Relaxed structures: Na2Li2SrP2

Films of Na2Li2SrP2 with (11-20) faces were cut to different thicknesses. Each has the bulk's composition, and bare surfaces. Indices refer to the conventional cell of the ordered crystal (R-3m). The in-plane lattice was held at the bulk's, and all atoms relaxed.

Na2Li2SrP2 (R-3m), relaxed in HSE06:
{"group": "R-3m", "cell": {"a": 4.437, "c": 25.572}, "sites": [["Li", "6c", 0, 0, 0.4139], ["Na", "6c", 0, 0, 0.1351], ["P", "6c", 0, 0, 0.2553], ["Sr", "3a", 0, 0, 0]]}

Na2Li2SrP2 (R-3m), relaxed in r2SCAN+D3(BJ)-ATM:
{"group": "R-3m", "cell": {"a": 4.423, "c": 25.308}, "sites": [["Li", "6c", 0, 0, 0.4144], ["Na", "6c", 0, 0, 0.1356], ["P", "6c", 0, 0, 0.255], ["Sr", "3a", 0, 0, 0]]}

The (11-20) surface of Na2Li2SrP2 (R-3m), 4.4 Å film, relaxed in HSE06:
14
Lattice="8.901 0.0152 0 -2.2244 7.3563 0 0 0 15.2117" pbc="T T F"
Na 4.327 2.588 6.337
Na 2.349 4.784 6.337
Li 6.541 0.048 6.48
Li 0.135 7.323 6.48
Sr -1.112 3.678 6.772
P 1.539 2.122 6.914
P 5.138 5.25 6.914
P 6.25 1.572 8.298
P 0.427 5.8 8.298
Sr 0 0 8.439
Li 1.247 3.645 8.732
Li 5.429 3.726 8.732
Na 3.462 1.106 8.875
Na 3.215 6.266 8.875

The (11-20) surface of Na2Li2SrP2 (R-3m), 4.4 Å film, relaxed in PBEsol:
14
Lattice="8.8236 -0.0001 0 -2.2176 7.3339 0 0 0 15.2117" pbc="T T F"
Na 4.288 2.565 6.341
Na 2.318 4.769 6.341
Li 6.515 0.055 6.448
Li 0.09 7.279 6.448
Sr -1.109 3.667 6.752
P 1.5 2.105 6.921
P 5.106 5.229 6.921
P 6.215 1.562 8.29
P 0.391 5.772 8.29
Sr 0 0 8.46
Li 1.199 3.612 8.763
Li 5.407 3.722 8.763
Na 3.427 1.102 8.87
Na 3.179 6.232 8.87

The (11-20) surface of Na2Li2SrP2 (R-3m), 4.4 Å film, relaxed in r2SCAN:
14
Lattice="8.8933 0.0046 0 -2.2312 7.3789 0 0 0 15.2117" pbc="T T F"
Na 4.319 2.595 6.343
Na 2.343 4.789 6.343
Li 6.552 0.046 6.461
Li 0.11 7.338 6.461
Sr -1.116 3.689 6.756
P 1.534 2.125 6.919
P 5.128 5.258 6.919
P 6.243 1.569 8.293
P 0.419 5.814 8.293
Sr 0 0 8.456
Li 1.225 3.648 8.75
Li 5.437 3.735 8.75
Na 3.458 1.099 8.869
Na 3.204 6.284 8.869

The (11-20) surface of Na2Li2SrP2 (R-3m), 4.4 Å film, relaxed in r2SCAN+D3(BJ)-ATM:
14
Lattice="8.8131 -0.003 0 -2.2174 7.3331 0 0 0 15.2117" pbc="T T F"
Na 4.278 2.569 6.342
Na 2.318 4.761 6.342
Li 6.503 0.061 6.461
Li 0.092 7.27 6.461
Sr -1.109 3.667 6.736
P 1.516 2.101 6.905
P 5.08 5.229 6.905
P 6.189 1.563 8.307
P 0.407 5.768 8.307
Sr 0 0 8.476
Li 1.201 3.603 8.75
Li 5.395 3.727 8.75
Na 3.426 1.095 8.869
Na 3.169 6.235 8.869

The (11-20) surface of Na2Li2SrP2 (R-3m), 6.6 Å film, relaxed in HSE06:
21
Lattice="8.901 0.0152 0 -2.2244 7.3563 0 0 0 17.4235" pbc="T T F"
Li 7.582 0.425 6.01
Li -0.905 6.947 6.01
Na 4.301 2.533 6.33
Na 2.375 4.839 6.33
P 1.293 1.911 6.49
P 5.383 5.461 6.49
Sr -1.112 3.678 6.839
Sr 0 0 8.712
Na 3.179 0.869 8.712
P 6.157 1.894 8.712
Li 1.391 3.112 8.712
Li 5.286 4.259 8.712
P 0.52 5.477 8.712
Na 3.498 6.502 8.712
Sr -1.112 3.678 10.584
P 1.293 1.911 10.934
P 5.383 5.461 10.934
Na 4.301 2.533 11.094
Na 2.375 4.839 11.094
Li 7.582 0.425 11.414
Li -0.905 6.947 11.414

The (11-20) surface of Na2Li2SrP2 (R-3m), 6.6 Å film, relaxed in PBEsol:
21
Lattice="8.8236 -0.0001 0 -2.2176 7.3339 0 0 0 17.4235" pbc="T T F"
Li 7.519 0.44 6.024
Li -0.913 6.894 6.024
Na 4.257 2.5 6.304
Na 2.349 4.834 6.304
P 1.266 1.896 6.508
P 5.34 5.438 6.508
Sr -1.109 3.667 6.857
Sr 0 0 8.712
Na 3.159 0.868 8.712
P 6.117 1.876 8.712
Li 1.398 3.113 8.712
Li 5.208 4.221 8.712
P 0.489 5.458 8.712
Na 3.447 6.466 8.712
Sr -1.109 3.667 10.566
P 1.266 1.896 10.916
P 5.34 5.438 10.916
Na 4.257 2.5 11.119
Na 2.349 4.834 11.119
Li 7.519 0.44 11.4
Li -0.913 6.894 11.4

The (11-20) surface of Na2Li2SrP2 (R-3m), 6.6 Å film, relaxed in r2SCAN:
21
Lattice="8.8933 0.0046 0 -2.2312 7.3789 0 0 0 17.4235" pbc="T T F"
Li 7.534 0.395 6.001
Li -0.872 6.989 6.001
Na 4.291 2.534 6.307
Na 2.371 4.85 6.307
P 1.31 1.932 6.497
P 5.352 5.452 6.497
Sr -1.116 3.689 6.838
Sr 0 0 8.712
Na 3.189 0.879 8.712
P 6.153 1.881 8.712
Li 1.407 3.142 8.712
Li 5.255 4.241 8.712
P 0.509 5.502 8.712
Na 3.473 6.504 8.712
Sr -1.116 3.689 10.585
P 1.31 1.932 10.927
P 5.352 5.452 10.927
Na 4.291 2.534 11.117
Na 2.371 4.85 11.117
Li 7.534 0.395 11.422
Li -0.872 6.989 11.422

The (11-20) surface of Na2Li2SrP2 (R-3m), 6.6 Å film, relaxed in r2SCAN+D3(BJ)-ATM:
21
Lattice="8.8131 -0.003 0 -2.2174 7.3331 0 0 0 17.4235" pbc="T T F"
Li 7.467 0.404 6.023
Li -0.871 6.926 6.023
Na 4.248 2.504 6.3
Na 2.348 4.826 6.3
P 1.303 1.916 6.501
P 5.293 5.414 6.501
Sr -1.109 3.667 6.843
Sr 0 0 8.712
Na 3.172 0.882 8.712
P 6.094 1.857 8.712
Li 1.406 3.129 8.712
Li 5.19 4.201 8.712
P 0.501 5.473 8.712
Na 3.424 6.448 8.712
Sr -1.109 3.667 10.581
P 1.303 1.916 10.922
P 5.293 5.414 10.922
Na 4.248 2.504 11.123
Na 2.348 4.826 11.123
Li 7.467 0.404 11.401
Li -0.871 6.926 11.401

The (11-20) surface of Na2Li2SrP2 (R-3m), 8.8 Å film, relaxed in HSE06:
28
Lattice="8.901 0.0152 0 -2.2244 7.3563 0 0 0 19.6352" pbc="T T F"
Na 4.334 2.618 6.233
Na 2.343 4.753 6.233
Li 7.104 0.33 6.438
Li -0.428 7.041 6.438
P 1.42 2.006 6.632
P 5.257 5.365 6.632
Sr -1.112 3.678 6.784
Na 3.329 1.072 8.583
P 6.237 1.762 8.554
P 0.44 5.61 8.554
Na 3.348 6.299 8.583
Li 1.398 3.221 8.747
Li 5.279 4.15 8.747
Sr 0 0 8.866
Sr -1.112 3.678 10.769
Li 6.391 0.472 10.888
Li 0.286 6.9 10.888
P 1.552 1.932 11.081
Na 4.46 2.621 11.052
Na 2.217 4.75 11.052
P 5.124 5.44 11.081
Sr 0 0 12.852
P 6.369 1.687 13.003
P 0.308 5.685 13.003
Li 0.684 3.363 13.197
Li 5.992 4.008 13.197
Na 3.455 1.075 13.402
Na 3.221 6.296 13.402

The (11-20) surface of Na2Li2SrP2 (R-3m), 8.8 Å film, relaxed in PBEsol:
28
Lattice="8.8236 -0.0001 0 -2.2176 7.3339 0 0 0 19.6352" pbc="T T F"
Na 4.311 2.579 6.218
Na 2.295 4.755 6.218
Li 7.302 0.415 6.383
Li -0.696 6.919 6.383
P 1.326 1.948 6.631
P 5.28 5.385 6.631
Sr -1.109 3.667 6.815
Na 3.283 1.023 8.543
Na 3.323 6.311 8.543
P 6.185 1.775 8.574
P 0.421 5.559 8.574
Li 1.403 3.19 8.745
Li 5.203 4.143 8.745
Sr 0 0 8.94
Sr -1.109 3.667 10.695
Li 6.311 0.477 10.89
Li 0.294 6.857 10.89
P 1.53 1.892 11.061
Na 4.432 2.644 11.092
Na 2.174 4.69 11.092
P 5.076 5.442 11.061
Sr 0 0 12.82
P 6.389 1.719 13.005
P 0.217 5.615 13.005
Li 0.413 3.252 13.252
Li 6.193 4.082 13.252
Na 3.404 1.088 13.417
Na 3.202 6.246 13.417

The (11-20) surface of Na2Li2SrP2 (R-3m), 8.8 Å film, relaxed in r2SCAN:
28
Lattice="8.8933 0.0046 0 -2.2312 7.3789 0 0 0 19.6352" pbc="T T F"
Na 4.327 2.615 6.22
Na 2.335 4.769 6.22
Li 7.142 0.335 6.403
Li -0.48 7.048 6.403
P 1.412 2.005 6.626
P 5.25 5.378 6.626
Sr -1.116 3.689 6.784
Na 3.323 1.06 8.572
P 6.222 1.763 8.56
P 0.44 5.62 8.56
Na 3.339 6.323 8.572
Li 1.405 3.229 8.744
Li 5.257 4.155 8.744
Sr 0 0 8.872
Sr -1.116 3.689 10.763
Li 6.373 0.465 10.892
Li 0.289 6.918 10.892
P 1.555 1.931 11.075
Na 4.454 2.634 11.064
Na 2.208 4.749 11.064
P 5.107 5.453 11.075
Sr 0 0 12.852
P 6.366 1.689 13.009
P 0.296 5.695 13.009
Li 0.636 3.359 13.232
Li 6.026 4.025 13.232
Na 3.451 1.079 13.416
Na 3.211 6.304 13.416

The (11-20) surface of Na2Li2SrP2 (R-3m), 8.8 Å film, relaxed in r2SCAN+D3(BJ)-ATM:
28
Lattice="8.8131 -0.003 0 -2.2174 7.3331 0 0 0 19.6352" pbc="T T F"
Na 4.284 2.575 6.223
Na 2.312 4.755 6.223
Li 7.18 0.369 6.4
Li -0.584 6.961 6.4
P 1.377 1.972 6.624
P 5.218 5.358 6.624
Sr -1.109 3.667 6.792
Na 3.288 1.037 8.567
P 6.157 1.758 8.575
P 0.438 5.572 8.575
Na 3.307 6.293 8.567
Li 1.404 3.2 8.741
Li 5.192 4.13 8.741
Sr 0 0 8.912
Sr -1.109 3.667 10.723
Li 6.3 0.463 10.894
Li 0.295 6.867 10.894
P 1.547 1.906 11.06
Na 4.416 2.627 11.069
Na 2.18 4.703 11.069
P 5.049 5.424 11.06
Sr 0 0 12.843
P 6.327 1.691 13.011
P 0.269 5.639 13.011
Li 0.525 3.294 13.235
Li 6.071 4.036 13.235
Na 3.421 1.089 13.412
Na 3.175 6.241 13.412

The (11-20) surface of Na2Li2SrP2 (R-3m), 11.1 Å film, relaxed in HSE06:
35
Lattice="8.901 0.0152 0 -2.2244 7.3563 0 0 0 21.847" pbc="T T F"
Li 7.622 0.487 6.197
Na 4.409 2.651 6.237
Na 2.267 4.721 6.237
Li -0.945 6.884 6.197
P 1.267 1.898 6.525
P 5.41 5.473 6.525
Sr -1.112 3.678 6.891
Na 3.239 0.942 8.442
Na 3.438 6.43 8.442
P 6.193 1.857 8.661
Li 1.358 3.103 8.722
Li 5.318 4.269 8.722
P 0.484 5.514 8.661
Sr 0 0 8.928
Li 6.355 0.547 10.923
P 1.585 1.836 10.923
Na 4.401 2.603 10.923
Sr -1.112 3.678 10.923
Na 2.276 4.768 10.923
P 5.092 5.536 10.923
Li 0.322 6.825 10.923
Sr 0 0 12.919
Li 1.358 3.103 13.125
Li 5.318 4.269 13.125
P 6.193 1.857 13.186
P 0.484 5.514 13.186
Na 3.239 0.942 13.405
Na 3.438 6.43 13.405
Sr -1.112 3.678 14.956
P 1.267 1.898 15.322
P 5.41 5.473 15.322
Li 7.622 0.487 15.65
Na 4.409 2.651 15.61
Na 2.267 4.721 15.61
Li -0.945 6.884 15.65

The (11-20) surface of Na2Li2SrP2 (R-3m), 11.1 Å film, relaxed in PBEsol:
35
Lattice="8.8236 -0.0001 0 -2.2176 7.3339 0 0 0 21.847" pbc="T T F"
Li 7.555 0.496 6.214
Na 4.366 2.62 6.224
Na 2.24 4.714 6.224
Li -0.949 6.838 6.214
P 1.24 1.885 6.548
P 5.366 5.449 6.548
Sr -1.109 3.667 6.911
Na 3.217 0.937 8.445
Na 3.389 6.397 8.445
P 6.157 1.841 8.673
Li 1.349 3.098 8.73
Li 5.257 4.235 8.73
P 0.449 5.493 8.673
Sr 0 0 8.936
Li 6.302 0.529 10.923
P 1.548 1.826 10.923
Na 4.351 2.577 10.923
Sr -1.109 3.667 10.923
Na 2.255 4.757 10.923
P 5.058 5.507 10.923
Li 0.304 6.804 10.923
Sr 0 0 12.911
Li 1.349 3.098 13.117
Li 5.257 4.235 13.117
P 6.157 1.841 13.174
P 0.449 5.493 13.174
Na 3.217 0.937 13.402
Na 3.389 6.397 13.402
Sr -1.109 3.667 14.936
P 1.24 1.885 15.299
P 5.366 5.449 15.299
Li 7.555 0.496 15.633
Na 4.366 2.62 15.623
Na 2.24 4.714 15.623
Li -0.949 6.838 15.633

The (11-20) surface of Na2Li2SrP2 (R-3m), 11.1 Å film, relaxed in r2SCAN:
35
Lattice="8.8933 0.0046 0 -2.2312 7.3789 0 0 0 21.847" pbc="T T F"
Li 7.6 0.471 6.164
Na 4.386 2.638 6.216
Na 2.276 4.746 6.216
Li -0.938 6.913 6.164
P 1.277 1.908 6.518
P 5.385 5.476 6.518
Sr -1.116 3.689 6.885
Na 3.241 0.94 8.442
Na 3.421 6.444 8.442
P 6.18 1.854 8.66
Li 1.367 3.117 8.715
Li 5.295 4.266 8.715
P 0.482 5.53 8.66
Sr 0 0 8.915
Li 6.347 0.539 10.923
P 1.585 1.84 10.923
Na 4.395 2.606 10.923
Sr -1.116 3.689 10.923
Na 2.267 4.777 10.923
P 5.077 5.543 10.923
Li 0.315 6.844 10.923
Sr 0 0 12.932
Li 1.367 3.117 13.132
Li 5.295 4.266 13.132
P 6.18 1.854 13.186
P 0.482 5.53 13.186
Na 3.241 0.94 13.405
Na 3.421 6.444 13.405
Sr -1.116 3.689 14.962
P 1.277 1.908 15.329
P 5.385 5.476 15.329
Na 4.386 2.638 15.631
Na 2.276 4.746 15.631
Li 7.6 0.471 15.683
Li -0.938 6.913 15.683

The (11-20) surface of Na2Li2SrP2 (R-3m), 11.1 Å film, relaxed in r2SCAN+D3(BJ)-ATM:
35
Lattice="8.8131 -0.003 0 -2.2174 7.3331 0 0 0 21.847" pbc="T T F"
Li 7.519 0.469 6.201
Na 4.323 2.594 6.222
Na 2.272 4.737 6.222
Li -0.923 6.861 6.201
P 1.279 1.898 6.532
P 5.316 5.432 6.532
Sr -1.109 3.667 6.89
Na 3.223 0.943 8.466
Na 3.373 6.388 8.466
P 6.125 1.83 8.671
Li 1.361 3.106 8.721
Li 5.235 4.224 8.721
P 0.47 5.5 8.671
Sr 0 0 8.927
Li 6.283 0.526 10.923
P 1.574 1.834 10.923
Na 4.356 2.588 10.923
Sr -1.109 3.667 10.923
Na 2.24 4.742 10.923
P 5.022 5.496 10.923
Li 0.312 6.804 10.923
Sr 0 0 12.92
Li 1.361 3.106 13.126
Li 5.235 4.224 13.126
P 6.125 1.83 13.176
P 0.47 5.5 13.176
Na 3.223 0.943 13.381
Na 3.373 6.388 13.381
Sr -1.109 3.667 14.957
P 1.279 1.898 15.315
P 5.316 5.432 15.315
Li 7.519 0.469 15.646
Na 4.323 2.594 15.625
Na 2.272 4.737 15.625
Li -0.923 6.861 15.646
